Relaxed structures from a DFT study of the bcc W(001) / 4 atomic planes of rock-salt TiN(001) / bcc W(001) junction

They can include metastable forms and reference structures, such as a clean host or a free molecule. Learned potentials proposed many of the starting structures, and made any amorphous part.

The stack (N8Ti8W28), relaxed in r2SCAN under constraints:
44
Lattice="4.3569 0 0 0 4.3569 0 0 0 43" pbc="T T F"
W 2.178 0 6.5
W 0 2.178 6.5
W 0 0 8.12
W 2.178 2.178 8.12
W 2.178 0 9.741
W 0 2.178 9.741
W 0 0 11.371
W 2.178 2.178 11.371
W 2.178 0 12.971
W 0 2.178 12.971
W 0 0 14.618
W 2.178 2.179 14.618
W 2.178 0 16.177
W 0 2.179 16.177
Ti 0 0 18.101
Ti 2.178 2.179 18.101
N 2.178 0 18.22
N 0 2.179 18.22
N 0 0 20.241
Ti 2.178 0 20.197
Ti 0 2.179 20.197
N 2.178 2.179 20.241
N 2.178 0 22.317
N 0 2.179 22.317
Ti 0 0 22.361
Ti 2.178 2.179 22.361
N 0 0 24.339
N 2.178 2.179 24.339
Ti 2.178 0 24.458
Ti 0 2.179 24.458
W 0 0 26.382
W 2.179 2.179 26.382
W 2.179 0 27.941
W 0 2.179 27.941
W 0 0 29.588
W 2.179 2.179 29.588
W 2.179 0 31.189
W 0 2.179 31.189
W 0 0 32.819
W 2.179 2.179 32.819
W 2.179 0 34.439
W 0 2.179 34.439
W 0 0 36.059
W 2.179 2.179 36.059

One of the parted halves (N8Ti8W14), relaxed in r2SCAN with the first 6 atoms held:
30
Lattice="4.3569 0 0 0 4.3569 0 0 0 43" pbc="T T F"
W 2.178 0 6.5
W 0 2.178 6.5
W 0 0 8.12
W 2.178 2.178 8.12
W 2.178 0 9.741
W 0 2.178 9.741
W 0 0 11.37
W 2.178 2.178 11.37
W 2.178 0 12.972
W 0 2.178 12.972
W 0 0 14.617
W 2.178 2.178 14.617
W 2.178 0 16.171
W 0 2.178 16.171
Ti 0 0 18.068
Ti 2.178 2.179 18.068
N 2.178 0 18.229
N 0 2.179 18.229
N 0 0 20.228
Ti 2.179 0 20.233
Ti 0 2.178 20.233
N 2.179 2.178 20.228
N 0 2.178 22.34
N 2.178 4.356 22.34
Ti 2.178 2.178 22.353
Ti 0 4.356 22.353
Ti 0 2.178 24.32
Ti 2.179 4.356 24.32
N 2.178 2.178 24.467
N 0 4.356 24.467

One of the parted halves (W14), relaxed in r2SCAN with the first 6 atoms held:
14
Lattice="4.3569 0 0 0 4.3569 0 0 0 43" pbc="T T F"
W 0 0 32.819
W 2.179 2.179 32.819
W 2.179 0 34.439
W 0 2.179 34.439
W 0 0 36.059
W 2.179 2.179 36.059
W 0.006 0.24 26.422
W 2.18 1.938 26.423
W 0.003 2.207 27.967
W 2.182 4.329 27.968
W 0.003 0.011 29.589
W 2.181 2.168 29.589
W 0.002 2.18 31.2
W 2.18 4.356 31.2
